Relaxed structures: Pbam Bi2Al4O9(010) on P42/mnm SnO2(100)

1 cell of Bi2Al4O9(010) on 3 of SnO2(100), with [001] along [01-1]; the film is strained by +5.0% and −0.4% in the plane and −1.8% along its normal. The learned potential PET-MAD placed the film on the substrate, for up to three pairs of terminations. DFT then relaxed up to 6 Å on each side of the interface, with the rest of the substrate held and the rest of the film rigid, and the same atoms of each slab alone.

The strained slab of Pbam Bi2Al4O9(010) alone (20 Al, 10 Bi and 45 O atoms), relaxed in r2SCAN+rVV10:
75
Lattice="3.2048 4.7519 0 -6.4097 4.7519 0 0 0 34.56" pbc="T T F"
Bi -1.131 6.817 6.762
O -2.877 5.855 7.003
O -4.71 3.71 7.907
Al -3.373 4.782 8.286
O -0.277 6.013 8.547
O -1.933 3.698 8.598
Al -0.393 4.336 9.443
Al -1.975 2.037 9.475
O -3.875 5.719 9.684
O -0.176 2.492 9.821
O 1.331 4.94 9.876
Al -5.255 6.309 10.586
Bi -1.867 7.072 10.563
O -2.823 2.632 10.978
O -1.211 4.98 10.967
O -5.979 5.038 11.626
O -4.424 7.433 11.694
Al -2.202 3.936 12.047
Bi 1.544 4.758 12.007
O -3.498 4.99 12.631
O -1.918 7.358 12.709
O -1.194 3.242 13.306
Al -5.161 4.487 13.296
Al -3.631 6.757 13.318
O -3.683 8.627 13.867
O -5.287 6.251 14.004
Al -0.21 2.531 14.571
Bi -0.686 6.527 14.582
O -4.373 3.838 14.961
O -2.77 6.192 14.956
O -1.166 1.459 15.636
O 0.436 3.816 15.636
Bi 2.517 4.147 16.012
Al -3.417 4.91 16.024
O -2.085 3.877 16.588
O -0.48 6.248 16.727
Al -1.959 2.114 17.295
Al -0.428 4.38 17.273
O -4.402 5.627 17.284
O 1.296 5 17.843
O -0.303 2.619 17.983
Al 1.028 1.585 18.552
Bi -1.699 7.099 18.559
O -2.82 2.682 18.932
O -1.216 5.037 18.935
O -6.027 5.053 19.617
O -4.42 7.409 19.611
Al -2.172 3.964 20
Bi 1.504 4.72 19.988
O -3.503 4.995 20.571
O -1.904 7.372 20.704
O -1.194 3.242 21.263
Al -5.161 4.487 21.253
Al -3.631 6.757 21.275
O -3.683 8.627 21.824
O -5.299 6.25 21.937
Al -0.183 2.554 22.521
Bi -0.725 6.48 22.552
O -4.378 3.809 22.874
O -2.819 6.21 22.947
O -1.173 1.508 23.598
O 0.438 3.86 23.585
Bi 2.697 4.163 23.994
Al -3.539 4.929 23.983
O -2.205 4.001 24.745
O -0.503 6.305 24.681
O -4.931 5.502 24.881
Al -1.99 2.155 25.121
Al -0.406 4.458 25.089
O -0.45 2.794 25.959
O 1.084 5.242 26.034
Al 0.988 1.709 26.271
O -4.082 7.537 26.616
O -5.92 5.411 27.571
Bi 1.968 4.413 27.799
